Relaxed structures from a DFT study of Si on an inner site of N in free-standing monolayer WSi2N4

They can include metastable forms and reference structures, such as a clean host or a free molecule. Learned potentials proposed many of the starting structures, and made any amorphous part.

A slab (N143Si73W36, net moment 1 μB), relaxed in r2SCAN+rVV10:
252
Lattice="17.354 0 0 -8.677 15.029 0 0 0 23" pbc="T T F"
N 1.44 0.839 7.504
N 4.336 0.835 7.488
N 7.226 0.835 7.486
N 10.115 0.834 7.478
N 13.006 0.834 7.468
N 15.906 0.839 7.493
N -0.004 3.339 7.493
N 2.889 3.339 7.492
N 5.781 3.339 7.489
N 8.672 3.34 7.484
N 11.562 3.341 7.476
N 14.457 3.343 7.479
N 1.444 5.846 7.48
N 4.337 5.844 7.488
N 7.228 5.845 7.488
N 10.119 5.847 7.484
N 13.011 5.85 7.476
N -1.45 5.854 7.468
N -2.896 8.357 7.478
N -0.002 8.354 7.48
N 2.891 8.351 7.484
N 5.784 8.35 7.488
N 8.675 8.352 7.488
N 11.566 8.354 7.484
N -4.341 10.859 7.486
N -1.449 10.858 7.482
N 1.444 10.856 7.483
N 4.337 10.855 7.484
N 7.231 10.856 7.488
N 10.122 10.857 7.489
N -5.786 13.362 7.489
N -2.896 13.361 7.487
N -0.005 13.359 7.482
N 2.887 13.358 7.48
N 5.783 13.36 7.481
N 8.676 13.362 7.492
Si -0.006 1.674 8.012
Si 2.889 1.669 7.987
Si 5.781 1.67 7.981
Si 8.672 1.67 7.976
Si 11.563 1.669 7.965
Si 14.454 1.67 7.969
Si -1.45 4.182 7.969
Si 1.441 4.175 7.983
Si 4.335 4.174 7.982
Si 7.227 4.175 7.98
Si 10.118 4.176 7.974
Si 13.01 4.178 7.966
Si -2.895 6.686 7.965
Si -0.003 6.683 7.968
Si 2.889 6.68 7.975
Si 5.782 6.68 7.981
Si 8.674 6.681 7.979
Si 11.566 6.683 7.975
Si -4.341 9.189 7.976
Si -1.448 9.188 7.973
Si 1.445 9.186 7.975
Si 4.337 9.185 7.978
Si 7.229 9.186 7.981
Si 10.121 9.188 7.98
Si -5.786 11.693 7.981
Si -2.894 11.692 7.978
Si -0.002 11.691 7.976
Si 2.89 11.69 7.975
Si 5.783 11.692 7.976
Si 8.676 11.693 7.982
Si -7.232 14.197 7.987
Si -4.341 14.196 7.984
Si -1.449 14.195 7.978
Si 1.442 14.194 7.973
Si 4.334 14.195 7.968
Si 7.228 14.199 7.983
N 14.424 1.645 9.696
N -0.009 1.675 9.747
N 2.904 1.658 9.72
N 5.785 1.668 9.716
N 8.672 1.669 9.711
N 11.552 1.667 9.701
N -1.444 4.22 9.696
N 1.44 4.181 9.712
N 4.338 4.172 9.717
N 7.227 4.175 9.715
N 10.115 4.177 9.709
N 13.002 4.182 9.7
N -2.899 6.695 9.701
N 0 6.687 9.705
N 2.893 6.682 9.711
N 5.783 6.68 9.716
N 8.673 6.682 9.714
N 11.564 6.685 9.709
N -4.341 9.189 9.711
N -1.447 9.19 9.708
N 1.446 9.187 9.71
N 4.338 9.185 9.713
N 7.23 9.186 9.716
N 10.121 9.187 9.715
N -5.782 11.69 9.717
N -2.892 11.69 9.713
N -0.001 11.69 9.71
N 2.891 11.688 9.71
N 5.782 11.688 9.711
N 8.679 11.691 9.717
N -7.214 14.19 9.72
N -4.337 14.193 9.719
N -1.447 14.193 9.713
N 1.441 14.192 9.708
N 4.331 14.191 9.705
N 7.222 14.196 9.712
W 14.448 0.001 10.95
W 12.991 2.506 10.944
W -0.008 5.021 10.95
W 14.448 5.03 10.944
W 8.676 -0.001 10.962
W 1.464 2.496 10.983
W 4.343 2.5 10.971
W 7.23 2.504 10.965
W 10.116 2.505 10.959
W 15.854 2.536 10.959
W 2.892 5.014 10.958
W 5.783 5.009 10.967
W 8.673 5.011 10.963
W 11.562 5.014 10.957
W -4.342 7.521 10.959
W -1.448 7.522 10.956
W 1.445 7.518 10.959
W 4.337 7.516 10.965
W 7.229 7.516 10.966
W 10.12 7.517 10.963
W -5.784 10.02 10.965
W -2.892 10.021 10.962
W 0 10.021 10.961
W 2.892 10.02 10.962
W 5.783 10.02 10.965
W 8.677 10.021 10.967
W -7.225 12.523 10.971
W -4.335 12.522 10.967
W -1.445 12.523 10.964
W 1.445 12.523 10.961
W 4.335 12.523 10.96
W 7.227 12.522 10.959
W -8.66 15.018 10.983
W -5.781 15.027 10.976
W -2.889 15.027 10.967
W 2.885 15.027 10.956
N 2.909 1.661 12.232
N 5.791 1.667 12.218
N 8.677 1.669 12.214
N 11.562 1.668 12.208
N 14.404 1.671 12.188
N -1.476 4.224 12.188
N 1.454 4.188 12.195
N 4.336 4.175 12.218
N 7.23 4.174 12.216
N 10.121 4.175 12.211
N 13.009 4.179 12.202
N -2.895 6.686 12.208
N -0.002 6.682 12.207
N 2.889 6.68 12.214
N 5.783 6.68 12.217
N 8.675 6.68 12.215
N 11.568 6.682 12.211
N -4.337 9.185 12.214
N -1.445 9.185 12.212
N 1.446 9.185 12.212
N 4.337 9.185 12.216
N 7.23 9.186 12.217
N 10.123 9.185 12.216
N -5.779 11.685 12.218
N -2.888 11.687 12.216
N 0.002 11.688 12.214
N 2.892 11.689 12.212
N 5.783 11.692 12.214
N 8.675 11.692 12.218
N -7.215 14.184 12.232
N -4.332 14.19 12.222
N -1.443 14.192 12.216
N 1.446 14.192 12.212
N 4.335 14.195 12.207
N 7.223 14.181 12.195
Si -0.149 1.755 12.825
Si 8.684 1.667 13.948
Si 11.58 1.668 13.942
Si 14.473 1.685 13.902
Si 1.463 4.146 13.906
Si -1.453 4.157 13.901
Si 7.233 4.173 13.95
Si 10.125 4.173 13.944
Si 13.013 4.176 13.933
Si -2.886 6.671 13.942
Si 0.003 6.667 13.939
Si 2.89 6.668 13.948
Si 8.678 6.679 13.949
Si 11.571 6.679 13.944
Si -4.333 9.18 13.948
Si -1.441 9.178 13.946
Si 1.449 9.179 13.946
Si 4.34 9.184 13.95
Si 10.126 9.183 13.95
Si 0.006 11.686 13.947
Si 2.898 11.69 13.946
Si 5.793 11.697 13.948
Si 1.454 14.192 13.946
Si 4.351 14.198 13.939
Si 7.264 14.194 13.907
Si 2.885 1.658 13.965
Si 5.789 1.665 13.952
Si 4.343 4.17 13.951
Si 5.785 6.678 13.95
Si 7.232 9.185 13.95
Si -5.778 11.688 13.952
Si -2.886 11.685 13.951
Si 8.683 11.688 13.951
Si -7.224 14.207 13.965
Si -4.332 14.19 13.957
Si -1.439 14.19 13.95
N 16.047 0.909 14.274
N 0.006 3.182 14.273
N 7.238 0.832 14.444
N 10.135 0.834 14.44
N 13.044 0.839 14.438
N 2.891 3.331 14.449
N 5.787 3.336 14.445
N 8.681 3.338 14.442
N 11.575 3.338 14.436
N 14.469 3.336 14.427
N -1.436 5.818 14.438
N 1.44 5.812 14.435
N 4.338 5.84 14.445
N 7.232 5.843 14.443
N 10.126 5.843 14.44
N 13.02 5.841 14.436
N -2.885 8.34 14.44
N 0.004 8.337 14.438
N 2.892 8.341 14.442
N 5.786 8.349 14.444
N 8.679 8.349 14.443
N 11.573 8.347 14.442
N -4.332 10.849 14.444
N -1.439 10.848 14.442
N 1.453 10.851 14.44
N 4.346 10.858 14.442
N 7.235 10.857 14.445
N 10.128 10.854 14.445
N -2.883 13.354 14.447
N 0.009 13.356 14.442
N 2.905 13.362 14.438
N 5.81 13.381 14.436
N 8.684 13.364 14.449
N 1.437 0.841 14.503
N 4.345 0.831 14.451
N -5.778 13.356 14.452
Si 0.059 1.636 15.532

A slab (N143Si73W36, net moment 1 μB), relaxed in HSE06:
252
Lattice="17.3367 0 0 -8.6683 15.014 0 0 0 23" pbc="T T F"
N 1.438 0.838 7.515
N 4.331 0.835 7.499
N 7.218 0.834 7.496
N 10.104 0.833 7.487
N 12.993 0.833 7.476
N 15.89 0.838 7.502
N -0.004 3.336 7.502
N 2.886 3.336 7.502
N 5.775 3.336 7.498
N 8.663 3.337 7.494
N 11.55 3.338 7.485
N 14.442 3.34 7.488
N -1.449 5.848 7.476
N 1.442 5.84 7.49
N 4.332 5.838 7.498
N 7.22 5.84 7.497
N 10.109 5.841 7.493
N 12.997 5.844 7.485
N -2.893 8.349 7.487
N -0.002 8.346 7.489
N 2.888 8.342 7.494
N 5.778 8.342 7.498
N 8.666 8.343 7.497
N 11.554 8.346 7.494
N -4.337 10.848 7.495
N -1.448 10.848 7.492
N 1.442 10.845 7.492
N 4.333 10.844 7.494
N 7.223 10.846 7.498
N 10.111 10.847 7.498
N -5.781 13.349 7.499
N -2.893 13.348 7.497
N -0.005 13.346 7.492
N 2.884 13.345 7.49
N 5.777 13.347 7.49
N 8.668 13.349 7.502
Si -0.007 1.672 8.023
Si 2.886 1.668 7.997
Si 5.774 1.668 7.991
Si 8.663 1.668 7.986
Si 11.551 1.668 7.974
Si 14.439 1.668 7.978
Si -1.449 4.178 7.978
Si 1.439 4.171 7.992
Si 4.33 4.169 7.992
Si 7.219 4.171 7.99
Si 10.108 4.172 7.984
Si 12.997 4.174 7.975
Si -2.893 6.679 7.974
Si -0.003 6.676 7.977
Si 2.886 6.673 7.985
Si 5.776 6.673 7.991
Si 8.665 6.675 7.989
Si 11.554 6.677 7.984
Si -4.337 9.18 7.985
Si -1.447 9.18 7.982
Si 1.443 9.177 7.985
Si 4.332 9.176 7.988
Si 7.222 9.178 7.991
Si 10.111 9.179 7.989
Si -5.781 11.682 7.991
Si -2.892 11.68 7.988
Si -0.003 11.679 7.985
Si 2.887 11.678 7.985
Si 5.777 11.68 7.985
Si 8.667 11.682 7.992
Si -7.225 14.183 7.998
Si -4.337 14.182 7.994
Si -1.448 14.181 7.988
Si 1.44 14.18 7.983
Si 4.33 14.181 7.978
Si 7.221 14.185 7.993
N 14.409 1.643 9.705
N 2.901 1.656 9.73
N 5.779 1.666 9.726
N 8.663 1.668 9.72
N 11.54 1.666 9.709
N -1.443 4.216 9.704
N 1.438 4.177 9.721
N 4.333 4.168 9.726
N 7.22 4.171 9.724
N 10.105 4.173 9.718
N 12.988 4.179 9.708
N -2.896 6.69 9.709
N -0.001 6.68 9.713
N 2.89 6.676 9.72
N 5.777 6.673 9.725
N 8.664 6.675 9.723
N 11.551 6.679 9.718
N -4.337 9.181 9.72
N -1.445 9.181 9.717
N 1.445 9.177 9.719
N 4.333 9.176 9.723
N 7.222 9.177 9.725
N 10.111 9.178 9.724
N -5.777 11.679 9.726
N -2.889 11.679 9.722
N -0.001 11.678 9.72
N 2.888 11.677 9.719
N 5.776 11.676 9.72
N 8.67 11.68 9.726
N -7.207 14.176 9.73
N -4.333 14.179 9.729
N -1.446 14.179 9.723
N 1.439 14.178 9.717
N 4.327 14.177 9.714
N 7.214 14.182 9.721
N -0.01 1.674 9.757
W 12.978 2.504 10.944
W -0.008 5.015 10.95
W 14.433 5.026 10.943
W 8.667 -0.001 10.963
W 14.434 0.002 10.95
W 1.463 2.495 10.983
W 4.338 2.498 10.973
W 7.223 2.502 10.966
W 10.105 2.503 10.96
W 15.836 2.535 10.958
W 2.889 5.009 10.959
W 5.777 5.004 10.968
W 8.664 5.006 10.964
W 11.55 5.009 10.957
W -4.339 7.514 10.959
W -1.447 7.514 10.956
W 1.444 7.51 10.96
W 4.333 7.508 10.966
W 7.221 7.508 10.967
W 10.11 7.51 10.964
W -5.779 10.01 10.966
W -2.889 10.011 10.963
W 0 10.011 10.961
W 2.888 10.01 10.963
W 5.777 10.01 10.966
W 8.668 10.011 10.967
W -7.218 12.511 10.972
W -4.331 12.51 10.968
W -1.444 12.511 10.964
W 1.443 12.511 10.961
W 4.331 12.511 10.96
W 7.22 12.51 10.959
W -8.653 15.002 10.984
W -5.775 15.012 10.977
W -2.886 15.012 10.969
W 2.882 15.012 10.957
N 2.905 1.66 12.225
N 5.785 1.666 12.211
N 8.668 1.667 12.207
N 11.551 1.667 12.2
N 14.39 1.67 12.179
N -1.475 4.22 12.178
N 1.451 4.184 12.187
N 4.331 4.171 12.211
N 7.222 4.17 12.209
N 10.11 4.171 12.203
N 12.996 4.175 12.193
N -2.892 6.68 12.199
N -0.002 6.675 12.198
N 2.886 6.673 12.206
N 5.776 6.673 12.209
N 8.666 6.674 12.207
N 11.556 6.675 12.203
N -4.333 9.176 12.206
N -1.443 9.176 12.204
N 1.444 9.175 12.204
N 4.332 9.176 12.208
N 7.222 9.177 12.209
N 10.113 9.176 12.208
N -5.774 11.674 12.211
N -2.886 11.676 12.209
N 0.002 11.677 12.205
N 2.889 11.678 12.204
N 5.777 11.681 12.206
N 8.666 11.68 12.21
N -7.208 14.17 12.225
N -4.328 14.176 12.215
N -1.441 14.177 12.209
N 1.445 14.178 12.204
N 4.331 14.181 12.199
N 7.216 14.168 12.187
Si -0.158 1.758 12.831
Si 5.783 1.663 13.944
Si 8.675 1.666 13.94
Si 11.569 1.667 13.933
Si 14.459 1.684 13.891
Si 1.462 4.14 13.896
Si -1.452 4.151 13.89
Si 4.338 4.166 13.943
Si 7.226 4.168 13.941
Si 10.114 4.169 13.936
Si 12.999 4.172 13.924
Si -2.883 6.663 13.932
Si 0.003 6.659 13.929
Si 2.887 6.661 13.939
Si 5.779 6.671 13.942
Si 8.669 6.672 13.94
Si 11.56 6.672 13.935
Si -4.329 9.171 13.939
Si -1.439 9.169 13.936
Si 1.447 9.17 13.937
Si 4.335 9.174 13.941
Si 7.225 9.176 13.942
Si 10.116 9.174 13.941
Si -5.772 11.677 13.944
Si -2.883 11.673 13.942
Si 0.006 11.674 13.939
Si 2.895 11.678 13.937
Si 5.788 11.686 13.939
Si 8.675 11.676 13.942
Si -4.328 14.176 13.949
Si -1.438 14.176 13.942
Si 1.453 14.178 13.937
Si 4.347 14.184 13.93
Si 7.258 14.18 13.897
Si 2.881 1.656 13.957
Si -7.217 14.194 13.956
N 16.036 0.911 14.26
N 0.006 3.172 14.259
N 4.34 0.83 14.443
N 7.231 0.831 14.436
N 10.125 0.833 14.432
N 13.032 0.839 14.429
N 2.888 3.328 14.441
N 5.781 3.333 14.437
N 8.672 3.334 14.434
N 11.563 3.335 14.427
N 14.454 3.332 14.419
N -1.434 5.81 14.428
N 1.437 5.804 14.426
N 4.333 5.834 14.437
N 7.224 5.837 14.435
N 10.116 5.837 14.431
N 13.007 5.835 14.427
N -2.882 8.331 14.431
N 0.004 8.327 14.429
N 2.889 8.332 14.433
N 5.78 8.341 14.436
N 8.67 8.341 14.435
N 11.562 8.339 14.433
N -4.328 10.838 14.436
N -1.437 10.837 14.433
N 1.451 10.839 14.432
N 4.342 10.848 14.433
N 7.228 10.847 14.437
N 10.118 10.843 14.437
N -5.773 13.343 14.443
N -2.881 13.341 14.439
N 0.009 13.343 14.434
N 2.903 13.349 14.43
N 5.805 13.369 14.427
N 8.675 13.352 14.442
N 1.437 0.839 14.5
Si 0.063 1.632 15.524

A slab (N143Si73W36, charge -1), relaxed in HSE06:
252
Lattice="17.3367 0 0 -8.6683 15.014 0 0 0 23" pbc="T T F"
N 1.451 0.83 7.889
N 4.344 0.828 7.885
N 7.226 0.833 7.9
N 10.11 0.833 7.9
N 12.992 0.828 7.885
N 15.885 0.83 7.889
N 0 3.344 7.889
N 2.89 3.337 7.903
N 5.779 3.336 7.904
N 8.668 3.337 7.903
N 11.558 3.336 7.904
N 14.446 3.337 7.903
N 4.334 5.839 7.904
N 7.223 5.839 7.903
N 10.113 5.839 7.903
N 13.003 5.839 7.904
N -1.445 5.85 7.885
N 1.445 5.85 7.885
N -2.89 8.344 7.9
N 0 8.347 7.899
N 2.889 8.344 7.9
N 5.779 8.341 7.903
N 8.668 8.341 7.903
N 11.558 8.341 7.903
N -4.332 10.842 7.9
N -1.444 10.844 7.899
N 1.444 10.844 7.899
N 4.331 10.842 7.9
N 7.223 10.844 7.904
N 10.113 10.844 7.904
N -5.769 13.34 7.885
N -2.884 13.343 7.899
N 0 13.345 7.899
N 2.884 13.343 7.899
N 5.769 13.34 7.885
N 8.668 13.345 7.903
Si 0 1.668 8.394
Si 2.895 1.662 8.394
Si 5.779 1.665 8.399
Si 8.668 1.667 8.401
Si 11.557 1.665 8.399
Si 14.441 1.662 8.394
Si -1.443 4.179 8.394
Si 1.442 4.179 8.394
Si 4.332 4.169 8.407
Si 7.222 4.17 8.403
Si 10.114 4.17 8.403
Si 13.005 4.169 8.407
Si -2.887 6.675 8.399
Si 0 6.677 8.397
Si 2.887 6.675 8.399
Si 5.777 6.672 8.403
Si 8.668 6.673 8.402
Si 11.559 6.672 8.403
Si -4.333 9.176 8.401
Si -1.444 9.177 8.4
Si 1.444 9.177 8.4
Si 4.333 9.176 8.401
Si 7.223 9.177 8.403
Si 10.113 9.177 8.403
Si -5.776 11.679 8.399
Si -2.888 11.677 8.4
Si 0 11.678 8.399
Si 2.888 11.677 8.4
Si 5.776 11.679 8.399
Si 8.668 11.68 8.407
Si -7.215 14.178 8.394
Si -4.331 14.178 8.397
Si -1.444 14.179 8.4
Si 1.443 14.179 8.4
Si 4.331 14.178 8.397
Si 7.215 14.178 8.394
N 2.939 1.636 10.116
N 14.398 1.636 10.116
N 0 1.668 10.106
N 5.787 1.665 10.131
N 8.668 1.667 10.132
N 11.549 1.665 10.131
N -1.441 4.23 10.116
N 1.441 4.23 10.116
N 4.337 4.172 10.137
N 7.224 4.172 10.134
N 10.112 4.172 10.134
N 12.999 4.172 10.137
N -2.891 6.682 10.131
N 0 6.685 10.13
N 2.891 6.682 10.131
N 5.78 6.673 10.134
N 8.668 6.673 10.133
N 11.556 6.673 10.134
N -4.333 9.176 10.132
N -1.444 9.18 10.131
N 1.444 9.18 10.131
N 4.333 9.176 10.132
N 7.224 9.174 10.134
N 10.113 9.174 10.134
N -5.772 11.672 10.131
N -2.885 11.676 10.131
N 0 11.678 10.131
N 2.885 11.676 10.131
N 5.772 11.672 10.131
N 8.668 11.674 10.137
N -7.171 14.153 10.116
N -4.324 14.174 10.13
N -1.441 14.177 10.131
N 1.441 14.177 10.131
N 4.323 14.174 10.13
N 7.171 14.153 10.116
W 1.504 2.537 11.319
W 15.832 2.537 11.318
W 8.668 14.945 11.318
W 4.347 2.496 11.379
W 7.227 2.502 11.375
W 10.11 2.502 11.375
W 12.99 2.496 11.379
W -2.89 5.019 11.379
W 0 5.019 11.377
W 2.89 5.019 11.379
W 5.779 5.005 11.376
W 8.668 5.005 11.376
W 11.557 5.005 11.376
W -4.335 7.51 11.375
W -1.445 7.515 11.375
W 1.445 7.515 11.375
W 4.335 7.51 11.375
W 7.224 7.507 11.376
W 10.113 7.507 11.376
W -5.777 10.007 11.375
W -2.888 10.01 11.375
W 0 10.012 11.375
W 2.888 10.01 11.375
W 5.777 10.007 11.375
W 8.668 10.009 11.376
W -7.212 12.504 11.379
W -4.328 12.508 11.375
W -1.443 12.511 11.375
W 1.443 12.511 11.375
W 4.328 12.508 11.375
W 7.211 12.504 11.379
W -5.767 15.007 11.377
W -2.883 15.011 11.375
W 0 15.012 11.375
W 2.883 15.011 11.375
W 5.767 15.007 11.377
N 2.901 1.66 12.635
N 5.79 1.665 12.618
N 8.668 1.668 12.618
N 11.546 1.665 12.618
N 14.435 1.66 12.635
N -1.443 4.185 12.635
N 1.443 4.185 12.635
N 4.336 4.172 12.618
N 7.225 4.171 12.618
N 10.112 4.171 12.618
N 13 4.172 12.618
N -2.892 6.684 12.618
N 0 6.685 12.619
N 2.892 6.684 12.618
N 5.78 6.674 12.618
N 8.668 6.673 12.618
N 11.557 6.674 12.618
N -4.334 9.176 12.618
N -1.445 9.18 12.619
N 1.444 9.18 12.619
N 4.334 9.176 12.618
N 7.223 9.174 12.618
N 10.113 9.174 12.618
N -5.77 11.669 12.618
N -2.886 11.676 12.619
N 0 11.678 12.619
N 2.885 11.676 12.619
N 5.77 11.669 12.618
N 8.668 11.675 12.618
N -7.21 14.174 12.635
N -4.324 14.174 12.619
N -1.441 14.178 12.619
N 1.441 14.178 12.619
N 4.324 14.174 12.619
N 7.21 14.174 12.635
Si 0 1.668 12.834
Si 5.782 1.666 14.348
Si 8.668 1.667 14.349
Si 11.554 1.666 14.348
Si 4.33 4.168 14.347
Si 7.222 4.17 14.349
Si 10.114 4.17 14.349
Si 13.007 4.168 14.347
Si -2.889 6.677 14.348
Si 2.889 6.677 14.348
Si 5.777 6.672 14.349
Si 8.668 6.673 14.349
Si 11.559 6.672 14.349
Si -4.334 9.176 14.349
Si 4.333 9.176 14.349
Si 7.223 9.177 14.349
Si 10.113 9.177 14.349
Si -5.775 11.676 14.348
Si 5.775 11.676 14.348
Si 8.668 11.683 14.347
Si 2.886 1.659 14.382
Si 14.451 1.659 14.381
Si -1.435 4.172 14.381
Si 1.435 4.172 14.382
Si 0 6.679 14.351
Si -1.445 9.177 14.351
Si 1.445 9.177 14.351
Si -2.888 11.677 14.351
Si 0 11.678 14.351
Si 2.888 11.677 14.351
Si -7.218 14.188 14.381
Si -4.329 14.177 14.351
Si -1.443 14.179 14.351
Si 1.443 14.179 14.351
Si 4.329 14.177 14.351
Si 7.218 14.188 14.381
N 7.227 0.833 14.85
N 10.109 0.833 14.85
N 5.778 3.336 14.847
N 8.668 3.337 14.848
N 11.558 3.336 14.847
N 4.333 5.839 14.847
N 7.223 5.839 14.848
N 10.113 5.839 14.848
N 13.003 5.839 14.847
N -2.89 8.345 14.85
N 2.89 8.345 14.85
N 5.779 8.341 14.848
N 8.668 8.341 14.848
N 11.558 8.341 14.848
N -4.331 10.841 14.85
N 4.331 10.841 14.85
N 7.223 10.844 14.847
N 10.113 10.844 14.847
N 4.35 0.829 14.85
N 12.987 0.829 14.85
Si 0 1.668 14.924
N 2.888 3.336 14.862
N 14.449 3.336 14.862
N -1.448 5.855 14.85
N 1.448 5.855 14.85
N 0 8.348 14.851
N -1.444 10.844 14.851
N 1.443 10.844 14.851
N -5.767 13.335 14.85
N -2.884 13.342 14.851
N 0 13.344 14.851
N 2.883 13.342 14.851
N 5.767 13.335 14.85
N 8.668 13.348 14.862
N 1.529 0.786 15.115
N 15.808 0.786 15.115
N 0 3.434 15.115

A slab (N143Si73W36, charge -2, net moment 1 μB), relaxed in HSE06:
252
Lattice="17.3367 0 0 -8.6683 15.014 0 0 0 23" pbc="T T F"
N 1.451 0.83 7.882
N 4.344 0.829 7.879
N 7.226 0.833 7.895
N 10.11 0.833 7.895
N 12.993 0.829 7.88
N 15.885 0.83 7.882
N 0 3.344 7.882
N 2.89 3.337 7.897
N 5.779 3.336 7.899
N 8.668 3.337 7.898
N 11.558 3.336 7.899
N 14.446 3.337 7.896
N 4.334 5.839 7.899
N 7.223 5.839 7.898
N 10.113 5.839 7.898
N 13.003 5.839 7.899
N -1.445 5.85 7.879
N 1.445 5.85 7.879
N -2.89 8.344 7.895
N 0 8.347 7.894
N 2.89 8.344 7.895
N 5.779 8.341 7.898
N 8.668 8.341 7.898
N 11.558 8.341 7.898
N -4.332 10.842 7.895
N -1.444 10.844 7.894
N 1.444 10.844 7.894
N 4.332 10.842 7.895
N 7.223 10.844 7.899
N 10.113 10.844 7.899
N -5.769 13.34 7.879
N -2.885 13.343 7.894
N 0 13.345 7.894
N 2.885 13.343 7.894
N 5.769 13.34 7.88
N 8.668 13.345 7.897
Si 0 1.668 8.396
Si 2.895 1.662 8.397
Si 5.779 1.665 8.402
Si 8.668 1.667 8.404
Si 11.557 1.665 8.402
Si 14.442 1.662 8.396
Si -1.443 4.178 8.396
Si 1.442 4.179 8.397
Si 4.332 4.169 8.409
Si 7.223 4.17 8.406
Si 10.114 4.17 8.406
Si 13.005 4.169 8.41
Si -2.887 6.675 8.402
Si 0 6.676 8.4
Si 2.887 6.675 8.402
Si 5.778 6.673 8.406
Si 8.668 6.673 8.405
Si 11.559 6.672 8.406
Si -4.334 9.176 8.404
Si -1.445 9.177 8.403
Si 1.444 9.177 8.403
Si 4.333 9.176 8.404
Si 7.224 9.176 8.406
Si 10.113 9.177 8.406
Si -5.776 11.679 8.403
Si -2.888 11.677 8.403
Si 0 11.678 8.403
Si 2.888 11.677 8.403
Si 5.776 11.679 8.402
Si 8.668 11.68 8.41
Si -7.216 14.178 8.396
Si -4.331 14.178 8.399
Si -1.444 14.179 8.403
Si 1.444 14.179 8.403
Si 4.331 14.178 8.4
Si 7.216 14.178 8.397
N 2.937 1.637 10.115
N 14.399 1.635 10.115
N 0.002 1.669 10.106
N 5.785 1.664 10.131
N 8.67 1.668 10.131
N 11.549 1.667 10.13
N -1.442 4.229 10.114
N 1.44 4.227 10.116
N 4.338 4.172 10.136
N 7.223 4.173 10.133
N 10.112 4.17 10.133
N 13.002 4.172 10.137
N -2.892 6.679 10.131
N 0.002 6.684 10.13
N 2.89 6.682 10.13
N 5.779 6.671 10.133
N 8.67 6.673 10.133
N 11.555 6.674 10.133
N -4.332 9.176 10.132
N -1.446 9.18 10.13
N 1.444 9.177 10.131
N 4.336 9.176 10.131
N 7.223 9.176 10.133
N 10.112 9.173 10.133
N -5.774 11.673 10.131
N -2.887 11.674 10.13
N 0.002 11.678 10.131
N 2.885 11.678 10.131
N 5.772 11.671 10.13
N 8.67 11.676 10.137
N -7.172 14.153 10.114
N -4.324 14.175 10.129
N -1.443 14.18 10.131
N 1.441 14.176 10.131
N 4.326 14.175 10.13
N 7.171 14.156 10.115
W 1.503 2.536 11.318
W 15.833 2.537 11.316
W 8.669 14.946 11.317
W 8.668 -0.001 11.373
W 4.346 2.497 11.377
W 7.226 2.502 11.372
W 10.111 2.502 11.372
W 12.991 2.495 11.377
W -2.888 5.018 11.377
W -0.002 5.017 11.375
W 2.89 5.018 11.377
W 5.779 5.004 11.374
W 8.668 5.005 11.373
W 11.558 5.005 11.374
W -4.336 7.509 11.372
W -1.445 7.513 11.372
W 1.445 7.513 11.373
W 4.335 7.509 11.372
W 7.224 7.507 11.373
W 10.113 7.507 11.373
W -5.777 10.007 11.372
W -2.889 10.01 11.373
W -0.001 10.011 11.373
W 2.888 10.01 11.373
W 5.777 10.008 11.372
W 8.669 10.009 11.374
W -7.213 12.506 11.377
W -4.329 12.509 11.372
W -1.443 12.511 11.372
W 1.443 12.511 11.373
W 4.329 12.508 11.373
W 7.211 12.505 11.377
W -5.769 15.007 11.375
W -2.884 15.011 11.372
W 2.883 15.012 11.373
W 5.768 15.009 11.376
N 2.899 1.661 12.632
N 5.789 1.664 12.614
N 8.67 1.668 12.613
N 11.546 1.667 12.615
N 14.437 1.659 12.634
N -1.444 4.185 12.634
N 1.442 4.183 12.632
N 4.337 4.172 12.615
N 7.223 4.172 12.613
N 10.111 4.169 12.613
N 13.003 4.171 12.614
N -2.893 6.682 12.614
N 0.002 6.684 12.615
N 2.891 6.685 12.615
N 5.779 6.672 12.613
N 8.67 6.673 12.614
N 11.556 6.675 12.614
N -4.332 9.176 12.613
N -1.446 9.181 12.615
N 1.444 9.177 12.615
N 4.336 9.176 12.613
N 7.222 9.176 12.613
N 10.113 9.173 12.614
N -5.772 11.672 12.614
N -2.887 11.674 12.615
N 0.002 11.678 12.615
N 2.885 11.677 12.615
N 5.771 11.668 12.615
N 8.669 11.676 12.614
N -7.212 14.173 12.634
N -4.324 14.175 12.616
N -1.443 14.179 12.614
N 1.441 14.176 12.615
N 4.326 14.175 12.615
N 7.21 14.177 12.633
Si -0.001 1.668 12.83
Si 5.782 1.666 14.34
Si 8.668 1.668 14.341
Si 11.554 1.666 14.34
Si 4.329 4.168 14.341
Si 7.222 4.17 14.341
Si 10.114 4.17 14.341
Si 13.007 4.168 14.34
Si -2.889 6.677 14.34
Si 0 6.679 14.344
Si 2.889 6.677 14.341
Si 5.778 6.672 14.341
Si 8.668 6.673 14.341
Si 11.559 6.672 14.341
Si -4.334 9.176 14.341
Si -1.445 9.177 14.343
Si 1.445 9.177 14.342
Si 4.333 9.176 14.341
Si 7.224 9.177 14.341
Si 10.113 9.177 14.341
Si -5.775 11.676 14.34
Si -2.888 11.677 14.342
Si 0 11.678 14.343
Si 2.888 11.677 14.343
Si 5.775 11.676 14.341
Si 8.668 11.683 14.34
Si -4.329 14.177 14.344
Si -1.443 14.179 14.342
Si 1.443 14.179 14.343
Si 4.329 14.177 14.343
Si 2.885 1.659 14.376
Si 14.452 1.659 14.377
Si -1.435 4.171 14.377
Si 1.434 4.171 14.376
Si -7.218 14.188 14.377
Si 7.218 14.189 14.377
N 5.778 3.336 14.848
N 8.668 3.337 14.848
N 11.558 3.336 14.848
N 4.333 5.839 14.848
N 7.223 5.839 14.849
N 10.113 5.839 14.849
N 13.003 5.839 14.848
N 5.779 8.341 14.848
N 8.668 8.341 14.849
N 11.558 8.341 14.849
N 7.223 10.844 14.848
N 10.113 10.844 14.848
N 4.349 0.829 14.852
N 7.227 0.833 14.85
N 10.109 0.833 14.85
N 12.987 0.829 14.851
Si 0 1.668 14.917
N 2.888 3.336 14.864
N 14.448 3.336 14.865
N -1.448 5.855 14.852
N 1.448 5.854 14.852
N -2.89 8.345 14.851
N 0 8.348 14.851
N 2.89 8.345 14.85
N -4.331 10.841 14.85
N -1.444 10.844 14.851
N 1.443 10.844 14.851
N 4.331 10.841 14.85
N -5.767 13.335 14.852
N -2.884 13.342 14.851
N 0 13.345 14.851
N 2.883 13.342 14.852
N 5.767 13.335 14.852
N 8.668 13.347 14.865
N 1.529 0.786 15.12
N 15.808 0.786 15.121
N 0 3.434 15.12
